Tetragonal Ba2Mg2Sb2O from first principles

This crystal was derived from Ba2Sr2Sb2O (I4/mmm; itself a constructed crystal) by replacing Sr by Mg.

VASP relaxed the cell in r2SCAN, with PBE PAW potentials (O, Mg, Sb, Ba_sv_GW), a 520 eV cutoff, Gaussian smearing of 0.1 eV. That geometry also served for the hybrid HSE06 (VASP). A copy was also relaxed with PBEsol (VASP).

Computing times, on virtual CPUs of a shared Intel Xeon server
Method | k-points | One run
r2SCAN (VASP) | 7×7×7 | not given
r2SCAN (GPAW) | 7×7×7 | 18 min on 8 CPUs
PBEsol (VASP) | 7×7×7 | not given
revTPSS (VASP) | 7×7×7 | not given
ωB97X (VASP) | 4×4×4 | not given
HSE06 (VASP) | 4×4×4 | not given
One run is the wall time to compute the 7-atom cell from scratch, at fixed geometry with those k-points, plus any analysis of its bands, orbitals and charges, which differs between methods.

A machine-learned potential finds that this structure, once disturbed, distorts and gains at least 13 meV per atom. Spin-orbit coupling is left out of the properties listed below, though the crystal holds Sb.

The crystal is tetragonal, I4/mmm (No. 139), with a = 4.696 Å, c = 17.307 Å. Its sites are O 2a (0, 0, 0); Mg 4c (0, 1/2, 0); Sb 4e (0, 0, 0.3842); Ba 4e (0, 0, 0.1586). Ba has 1 O at 2.74 and 5 Sb at 3.40 to 3.91 Å; Mg has 2 O at 2.35 and 4 Sb at 3.09 Å.

Property | Method and value
Band gap (eV) | r2SCAN gives 0.34, HSE06 gives 0.52, PBEsol gives 0.00
Formation energy (eV/atom) | r2SCAN gives −1.487, PBEsol gives −1.352
Volume per atom (Å³) | r2SCAN gives 27.26, PBEsol gives 26.43
Harmonic-mean electron mass (m_e) | r2SCAN gives 0.143
Harmonic-mean hole mass (m_e) | r2SCAN gives 0.28

In r2SCAN the gap is indirect; the valence edge is mainly Sb p; the conduction edge is mainly Ba d and Mg s. ωB97X typically makes a semiconductor's gap 4.2 eV too wide. The hybrid ωB97X in the program VASP disagrees on the band gap, giving 4.43 eV.

At 0 K, N12 in the program VASP finds it unstable, with imaginary vibration at the zone centre (down to 115i cm⁻¹).